Relaxed crystal structures

LaRu4As12 (Im-3), relaxed in r2SCAN:
{"group": "Im-3", "cell": {"a": 8.546}, "sites": [["La", "2a", 0, 0, 0], ["Ru", "8c", 0.25, 0.25, 0.25], ["As", "24g", 0, 0.15, 0.3502]]}

LaRh4P12 (Im-3), relaxed in r2SCAN:
{"group": "Im-3", "cell": {"a": 8.108}, "sites": [["La", "2a", 0, 0, 0], ["Rh", "8c", 0.25, 0.25, 0.25], ["P", "24g", 0, 0.138, 0.3558]]}

LaRh4Sb12 (Im-3), relaxed in r2SCAN:
{"group": "Im-3", "cell": {"a": 9.392}, "sites": [["La", "2a", 0, 0, 0], ["Rh", "8c", 0.25, 0.25, 0.25], ["Sb", "24g", 0, 0.1545, 0.3382]]}

LaRe4As12 (Im-3), relaxed in r2SCAN:
{"group": "Im-3", "cell": {"a": 8.702}, "sites": [["La", "2a", 0, 0, 0], ["Re", "8c", 0.25, 0.25, 0.25], ["As", "24g", 0, 0.1483, 0.3461]]}

Sr4LaRh12 (I-4m2), relaxed in r2SCAN:
{"group": "I-4m2", "cell": {"a": 5.38, "c": 22.861}, "sites": [["La", "2a", 0, 0, 0], ["Sr", "4f", 0, 0.5, 0.087], ["Sr", "4e", 0, 0, 0.3224], ["Rh", "8i", 0.2655, 0, 0.1274], ["Rh", "8i", 0.2463, 0, 0.4581], ["Rh", "8i", 0.2456, 0, 0.7927]]}

Li12Sr4La (P-6m2), relaxed in r2SCAN:
{"group": "P-6m2", "cell": {"a": 6.496, "c": 14.322}, "sites": [["La", "1a", 0, 0, 0], ["Sr", "2g", 0, 0, 0.2671], ["Sr", "2i", "2/3", "1/3", 0.362], ["Li", "1c", "1/3", "2/3", 0], ["Li", "6n", 0.5113, 0.4887, 0.1308], ["Li", "2h", "1/3", "2/3", 0.3017], ["Li", "3k", 0.172, 0.828, 0.5]]}

Li12Ca4La (P-6m2), relaxed in r2SCAN:
{"group": "P-6m2", "cell": {"a": 6.241, "c": 13.948}, "sites": [["La", "1a", 0, 0, 0], ["Ca", "2g", 0, 0, 0.272], ["Ca", "2i", "2/3", "1/3", 0.3652], ["Li", "1c", "1/3", "2/3", 0], ["Li", "6n", 0.5095, 0.4905, 0.141], ["Li", "2h", "1/3", "2/3", 0.3096], ["Li", "3k", 0.1684, 0.8316, 0.5]]}

Li12Ba4La (Pmm2), relaxed in r2SCAN:
{"group": "Pmm2", "cell": {"a": 6.311, "b": 4.647, "c": 19.374}, "sites": [["La", "1a", 0, 0, 0], ["Li", "1d", 0.5, 0.5, -0.0022], ["Li", "1c", 0.5, 0, 0.0857], ["Li", "1c", 0.5, 0, 0.9075], ["Li", "2f", 0.2377, 0.5, 0.1301], ["Li", "2f", 0.2419, 0.5, 0.8655], ["Li", "1a", 0, 0, 0.1824], ["Li", "1a", 0, 0, 0.8168], ["Li", "1b", 0, 0.5, 0.2883], ["Li", "1b", 0, 0.5, 0.7217], ["Li", "1a", 0, 0, 0.3877], ["Ba", "1c", 0.5, 0, 0.2732], ["Ba", "1c", 0.5, 0, 0.7113], ["Ba", "1d", 0.5, 0.5, 0.4641], ["Ba", "1a", 0, 0, 0.5703]]}

Li12Ba4La (P-6m2), relaxed in r2SCAN:
{"group": "P-6m2", "cell": {"a": 6.659, "c": 14.349}, "sites": [["La", "1a", 0, 0, 0], ["Ba", "2g", 0, 0, 0.2673], ["Ba", "2i", "2/3", "1/3", 0.3588], ["Li", "1c", "1/3", "2/3", 0], ["Li", "6n", 0.5141, 0.4859, 0.1222], ["Li", "2h", "1/3", "2/3", 0.2933], ["Li", "3k", 0.176, 0.824, 0.5]]}

LaRe4P12 (Im-3), relaxed in r2SCAN:
{"group": "Im-3", "cell": {"a": 8.235}, "sites": [["La", "2a", 0, 0, 0], ["Re", "8c", 0.25, 0.25, 0.25], ["P", "24g", 0, 0.141, 0.3575]]}
